Relaxed crystal structures

MoO3 (P21/c), relaxed in r2SCAN+U:
{"group": "P2_1/n", "cell": {"a": 7.2, "b": 7.607, "c": 7.813, "beta": 91.14}, "sites": [["Mo", "4e", 0.2515, 0.0339, 0.2914], ["Mo", "4e", 0.2474, 0.0426, 0.7868], ["O", "4e", -0.0017, 0.0361, 0.2114], ["O", "4e", 1.0004, 0.4643, 0.2159], ["O", "4e", 0.2828, 0.2607, 0.293], ["O", "4e", 0.2065, 0.2607, 0.7288], ["O", "4e", 0.2906, 0.0532, 0.0041], ["O", "4e", 0.2904, 0.4849, 0.9974]]}

Mg7Mo8O30(O2) (C2), relaxed in r2SCAN+U:
{"group": "I2", "cell": {"a": 10.093, "b": 9.541, "c": 14.007, "beta": 107.08}, "sites": [["Mg", "2b", 0.5, 0.8438, 0], ["Mg", "2a", 0, 0.708, 0], ["Mg", "2a", 0, 0.3216, 0], ["Mg", "4c", 0.7957, 0.503, 0.3217], ["Mg", "4c", 0.7999, 0.5034, 0.8191], ["Mo", "4c", 0.4985, 0.2555, 0.2572], ["Mo", "4c", 0.4979, 0.7528, 0.2485], ["Mo", "4c", 0.7034, 0.5078, 0.0342], ["Mo", "4c", 0.7339, 0.5167, 0.5492], ["O", "4c", 0.5622, 0.1513, 0.1781], ["O", "4c", 0.5365, 0.154, 0.6423], ["O", "4c", 0.5409, 0.8551, 0.1542], ["O", "4c", 0.5438, 0.8494, 0.6532], ["O", "4c", 0.8432, 0.4945, 0.9802], ["O", "4c", 0.8531, 0.4942, 0.4775], ["O", "4c", 0.5441, 0.3961, 0.9675], ["O", "4c", 0.6354, 0.3639, 0.5291], ["O", "4c", 0.6439, 0.6774, 1.0255], ["O", "4c", 0.6394, 0.6702, 0.5078], ["O", "4c", 0.7603, 0.4661, 0.1594], ["O", "4c", 0.809, 0.5278, 0.6798], ["O", "4c", 0.635, 0.3681, 0.3136], ["O", "4c", 0.6494, 0.3538, 0.8066], ["O", "4c", 0.6414, 0.6486, 0.2996], ["O", "4c", 0.6437, 0.6471, 0.8113]]}

Mg11Mo12O48 (C2/m), relaxed in r2SCAN+U:
{"group": "C2/m", "cell": {"a": 8.687, "b": 17.135, "c": 12.795, "beta": 90.3}, "sites": [["Mg", "2c", 0, 0, 0.5], ["Mg", "4i", -0.0022, 0, 0.2514], ["Mg", "4g", 0, 0.3343, 0], ["Mg", "4h", 0, 0.3328, 0.5], ["Mg", "8j", -0.0034, 0.3322, 0.2517], ["Mo", "4i", 0.3567, 0, 0.1187], ["Mo", "4i", 0.3566, 0, 0.6249], ["Mo", "8j", 0.3525, 0.3336, 0.127], ["Mo", "8j", 0.355, 0.3341, 0.6243], ["O", "8j", 0.4758, 0.0843, 0.1291], ["O", "8j", 0.4659, 0.2447, 0.1207], ["O", "8j", 0.4791, 0.4109, 0.1471], ["O", "8j", 0.4761, 0.0864, 0.6246], ["O", "8j", 0.4767, 0.2485, 0.625], ["O", "8j", 0.4734, 0.4203, 0.6222], ["O", "4i", 0.2635, 0, -0.008], ["O", "4i", 0.2311, 0, 0.2226], ["O", "4i", 0.2377, 0, 0.5157], ["O", "4i", 0.2391, 0, 0.7339], ["O", "8j", 0.2364, 0.3484, 0.0132], ["O", "8j", 0.2289, 0.3291, 0.233], ["O", "8j", 0.236, 0.3328, 0.5151], ["O", "8j", 0.2369, 0.3351, 0.7332]]}

Mg11Mo12O48 (P-1), relaxed in r2SCAN+U:
{"group": "P-1", "cell": {"a": 8.718, "b": 5.722, "c": 18.973, "alpha": 87.33, "beta": 90.19, "gamma": 89.12}, "sites": [["Mg", "1e", 0.5, 0.5, 0], ["Mg", "1b", 0, 0, 0.5], ["Mg", "1h", 0.5, 0.5, 0.5], ["Mg", "2i", 0.9957, 0.0582, 0.1637], ["Mg", "2i", 0.4951, 0.5393, 0.1668], ["Mg", "2i", -0.0011, 0.0254, 0.3326], ["Mg", "2i", 0.498, 0.5263, 0.3331], ["Mo", "2i", 0.3539, 0.0458, 0.0752], ["Mo", "2i", 0.8533, 0.5863, 0.079], ["Mo", "2i", 0.6436, 0.0362, 0.2495], ["Mo", "2i", 0.1435, 0.5379, 0.2486], ["Mo", "2i", 0.3534, 0.0146, 0.4165], ["Mo", "2i", 0.8534, 0.5137, 0.4163], ["O", "2i", 0.4897, 0.2744, 0.0874], ["O", "2i", 0.4536, 0.7691, 0.0758], ["O", "2i", 0.9616, 0.3284, 0.0891], ["O", "2i", 0.9846, 0.8068, 0.0923], ["O", "2i", 0.2629, 0.0925, 0.9914], ["O", "2i", 0.2282, 1.0498, 0.145], ["O", "2i", 0.7392, 0.5286, -0.005], ["O", "2i", 0.7216, 0.5768, 0.1472], ["O", "2i", 0.5238, 0.2967, 0.2507], ["O", "2i", 0.5232, 0.7813, 0.2479], ["O", "2i", 0.0243, 0.2822, 0.2494], ["O", "2i", 0.0262, 0.8003, 0.2492], ["O", "2i", 0.7613, 0.0548, 0.1763], ["O", "2i", 0.7623, 0.0227, 0.3231], ["O", "2i", 0.2632, 0.5406, 0.1757], ["O", "2i", 0.2621, 0.5273, 0.3223], ["O", "2i", 0.4732, 0.2696, 0.4167], ["O", "2i", 0.4738, 0.7546, 0.4163], ["O", "2i", 0.9735, 0.2536, 0.4163], ["O", "2i", 0.9735, 0.7684, 0.4164], ["O", "2i", 0.2351, 0.026, 0.3428], ["O", "2i", 0.2356, 0.0023, 0.49], ["O", "2i", 0.7345, 0.5245, 0.3426], ["O", "2i", 0.7358, 0.502, 0.4898]]}

Mg11Mo12O48 (P-1), relaxed in r2SCAN+U:
{"group": "P-1", "cell": {"a": 8.249, "b": 8.218, "c": 14.33, "alpha": 87.02, "beta": 87.9, "gamma": 101.49}, "sites": [["Mg", "1e", 0.5, 0.5, 0], ["Mg", "2i", 0.165, 0.1712, 0.3324], ["Mg", "2i", 0.3326, 0.3293, 0.6663], ["Mg", "2i", 0.2502, 0.7559, -0.0011], ["Mg", "2i", 0.4208, 0.9204, 0.334], ["Mg", "2i", 0.9171, 0.4211, 0.3334], ["Mo", "2i", 0.3589, 0.1308, 0.1177], ["Mo", "2i", 0.8651, 0.6165, 0.1161], ["Mo", "2i", 0.5282, 0.2812, 0.4508], ["Mo", "2i", 0.0301, 0.7813, 0.4509], ["Mo", "2i", 0.6913, 0.436, 0.7855], ["Mo", "2i", 0.1947, 0.939, 0.7829], ["O", "2i", 0.1789, 0.2013, 0.0791], ["O", "2i", 0.535, 0.2853, 0.0767], ["O", "2i", 0.3582, 0.1127, 0.2426], ["O", "2i", 0.378, 0.9425, 0.0748], ["O", "2i", 0.6852, 0.6694, 0.0614], ["O", "2i", 0.0465, 0.7569, 0.082], ["O", "2i", 0.8492, 0.6077, 0.2421], ["O", "2i", 0.8852, 0.4246, 0.0789], ["O", "2i", 0.6945, 0.4481, 0.4063], ["O", "2i", 0.5216, 0.2731, 0.5768], ["O", "2i", 0.3398, 0.3114, 0.4105], ["O", "2i", 0.5591, 0.0923, 0.413], ["O", "2i", 0.1959, 0.9473, 0.4047], ["O", "2i", 0.0218, 0.7718, 0.5773], ["O", "2i", 0.8429, 0.8142, 0.4107], ["O", "2i", 0.0593, 0.5927, 0.4115], ["O", "2i", 0.8581, 0.6007, 0.7393], ["O", "2i", 0.6777, 0.4279, 0.9115], ["O", "2i", 0.5027, 0.47, 0.7472], ["O", "2i", 0.7191, 0.2471, 0.7461], ["O", "2i", 0.3578, 0.1076, 0.7345], ["O", "2i", 0.2141, 0.9306, 0.9037], ["O", "2i", -0.0063, 0.9635, 0.7551], ["O", "2i", 0.2236, 0.7514, 0.7408]]}

Mg3Mo7O24 (R3), relaxed in r2SCAN+U:
{"group": "R3", "cell": {"a": 9.415, "c": 24.204}, "sites": [["Mo", "3a", 0, 0, 0.142], ["Mg", "3a", 0, 0, 0.3582], ["Mg", "3a", 0, 0, 0.6413], ["Mg", "3a", 0, 0, 0.8586], ["Mo", "9b", 0.2804, 0.0005, 0.25], ["Mo", "9b", 0.7186, 0.0005, 0.7505], ["O", "9b", 0.1429, 0.9641, 0.1892], ["O", "9b", 0.9635, 0.1563, 0.3075], ["O", "9b", 0.845, 0.0393, 0.8072], ["O", "9b", 0.0358, 0.8419, 0.6931], ["O", "9b", 0.1796, 0.1469, 0.0988], ["O", "9b", 0.1645, 0.1927, 0.4059], ["O", "9b", 0.803, 0.8392, 0.9045], ["O", "9b", 0.836, 0.8051, 0.5945]]}

Mg3Mo7O24 (R-3c), relaxed in r2SCAN+U:
{"group": "R-3c", "cell": {"a": 18.2, "c": 11.389}, "sites": [["Mo", "6b", 0, 0, 0], ["Mg", "18d", 0.5, 0, 0], ["Mo", "36f", 0.1636, 0.2073, 0.0871], ["O", "36f", 0.0813, 0.0909, 0.0944], ["O", "36f", 0.1303, 0.2608, 0.1797], ["O", "36f", 0.2631, 0.2264, 0.1292], ["O", "36f", 0.1693, 0.2416, 0.9432]]}

Mg3Mo7O24 (Pc), relaxed in r2SCAN+U:
{"group": "Pn", "cell": {"a": 9.434, "b": 9.521, "c": 13.04, "beta": 90.03}, "sites": [["Mo", "2a", 0.25, 0.2158, 0.381], ["Mg", "2a", 0.2513, 0.714, 0.1181], ["Mg", "2a", 0.2486, 0.7863, 0.6187], ["Mg", "2a", 0.2517, 0.2847, 0.8802], ["Mo", "2a", 0.3989, 0.873, 0.3542], ["Mo", "2a", 0.1004, 0.3707, 0.1455], ["Mo", "2a", 0.3987, 0.1291, 0.6437], ["Mo", "2a", 0.1017, 0.6266, 0.8541], ["Mo", "2a", 0.478, -0.0003, 0.0001], ["Mo", "2a", 0.0241, 0.499, 0.5], ["O", "2a", 0.358, 0.0633, 0.3287], ["O", "2a", 0.1349, 0.5454, 0.1727], ["O", "2a", 0.3681, 0.9535, 0.6722], ["O", "2a", 0.1309, 0.4511, 0.8257], ["O", "2a", 0.3237, 0.8327, 0.472], ["O", "2a", 0.1764, 0.3265, 0.0289], ["O", "2a", 0.3196, 0.1745, 0.5161], ["O", "2a", 0.1747, 0.6654, 0.9726], ["O", "2a", 0.3247, 0.7677, 0.2602], ["O", "2a", 0.1796, 0.2586, 0.2504], ["O", "2a", 0.3255, 0.2362, 0.7373], ["O", "2a", 0.1757, 0.7343, 0.7614], ["O", "2a", 0.5806, 0.8475, 0.3599], ["O", "2a", 0.9187, 0.3464, 0.1403], ["O", "2a", 0.5803, 0.1557, 0.6378], ["O", "2a", 0.9056, 0.6625, 0.861], ["O", "2a", 0.3683, 0.8733, 0.0532], ["O", "2a", 0.1398, 0.3621, 0.4387], ["O", "2a", 0.3784, 0.1295, 0.9408], ["O", "2a", 0.1281, 0.6291, 0.5545], ["O", "2a", 0.5835, 0.0714, 0.096], ["O", "2a", 0.9141, 0.5712, 0.4074], ["O", "2a", 0.5979, 0.913, 0.9048], ["O", "2a", 0.9209, 0.4219, 0.5946]]}

Mg3Mo7O24 (P-1), relaxed in r2SCAN+U:
{"group": "P-1", "cell": {"a": 9.334, "b": 9.508, "c": 12.863, "alpha": 90.95, "beta": 90.31, "gamma": 89.04}, "sites": [["Mo", "2i", 0.2495, 0.4566, 0.3649], ["Mg", "2i", 0.2478, 0.9657, 0.1046], ["Mg", "2i", 0.2487, 0.0279, 0.62], ["Mg", "2i", 0.2555, 0.54, 0.8828], ["Mo", "2i", 0.3891, 0.1086, 0.3553], ["Mo", "2i", 0.0829, 0.6345, 0.1419], ["Mo", "2i", 0.4021, 0.3744, 0.6371], ["Mo", "2i", 0.0889, 0.8667, 0.8446], ["Mo", "2i", 0.4775, 0.2555, 0.0089], ["Mo", "2i", 0.0216, 0.7431, 0.4934], ["O", "2i", 0.3406, 0.3003, 0.315], ["O", "2i", 0.1276, 0.8028, 0.1785], ["O", "2i", 0.3793, 0.1987, 0.6597], ["O", "2i", 0.1164, 0.6842, 0.8196], ["O", "2i", 0.2808, 0.0801, 0.4627], ["O", "2i", 0.1552, 0.585, 0.0238], ["O", "2i", 0.3411, 0.4143, 0.5081], ["O", "2i", 0.1421, 0.9102, 0.9719], ["O", "2i", 0.3551, -0.0152, 0.2622], ["O", "2i", 0.1642, 0.5095, 0.2483], ["O", "2i", 0.3078, 0.4743, 0.7243], ["O", "2i", 0.1884, 0.9658, 0.7547], ["O", "2i", 0.5676, 0.0973, 0.3943], ["O", "2i", 0.8997, 0.6184, 0.1429], ["O", "2i", 0.5953, 0.4223, 0.6488], ["O", "2i", 0.9045, 0.9039, 0.8289], ["O", "2i", 0.3641, 0.1268, 0.0582], ["O", "2i", 0.1506, 0.6159, 0.4439], ["O", "2i", 0.376, 0.3893, 0.9482], ["O", "2i", 0.1069, 0.881, 0.5526], ["O", "2i", 0.5798, 0.3263, 0.1135], ["O", "2i", 0.9152, 0.8043, 0.3942], ["O", "2i", 0.5965, 0.182, 0.9164], ["O", "2i", 0.9066, 0.6523, 0.5867]]}

Mg3Mo7O24 (P21), relaxed in r2SCAN+U:
{"group": "P2_1", "cell": {"a": 9.455, "b": 9.502, "c": 13.016, "beta": 90.14}, "sites": [["Mo", "2a", 0.9993, 0.47, 0.1371], ["Mg", "2a", -0.0009, 0.0338, 0.3742], ["Mg", "2a", 0.5026, 0.5364, 0.3748], ["Mg", "2a", 0.496, 0.9623, 0.1357], ["Mo", "2a", 0.1462, 0.1245, 0.1007], ["Mo", "2a", 0.155, 0.3757, 0.3947], ["Mo", "2a", 0.343, 0.8744, 0.3937], ["Mo", "2a", 0.3573, 0.6184, 0.1024], ["Mo", "2a", 0.2283, 0.2532, 0.7497], ["Mo", "2a", 0.2707, 0.7522, 0.7533], ["O", "2a", 0.1102, 0.3084, 0.0757], ["O", "2a", 0.116, 0.2033, 0.426], ["O", "2a", 0.3767, 0.6949, 0.4168], ["O", "2a", 0.3807, 0.7943, 0.0707], ["O", "2a", 0.0792, 0.0845, 0.2194], ["O", "2a", 0.0668, 0.4206, 0.2658], ["O", "2a", 0.4153, 0.9212, 0.2731], ["O", "2a", 0.4364, 0.5812, 0.2187], ["O", "2a", 0.0626, 0.013, 0.0022], ["O", "2a", 0.0939, 0.4891, 0.4884], ["O", "2a", 0.4209, 0.9777, 0.4903], ["O", "2a", 0.4286, 0.5104, 0.0087], ["O", "2a", 0.3258, 0.0981, 0.1008], ["O", "2a", 0.3353, 0.3928, 0.3792], ["O", "2a", 0.158, 0.901, 0.3909], ["O", "2a", 0.1601, 0.5794, 0.1128], ["O", "2a", 0.1078, 0.1156, 0.8122], ["O", "2a", 0.1254, 0.3867, 0.6996], ["O", "2a", 0.3741, 0.8825, 0.6998], ["O", "2a", 0.3736, 0.6227, 0.8105], ["O", "2a", 0.3384, 0.3199, 0.8444], ["O", "2a", 0.3265, 0.1764, 0.6536], ["O", "2a", 0.1593, 0.6815, 0.6609], ["O", "2a", 0.1498, 0.8386, 0.8516]]}
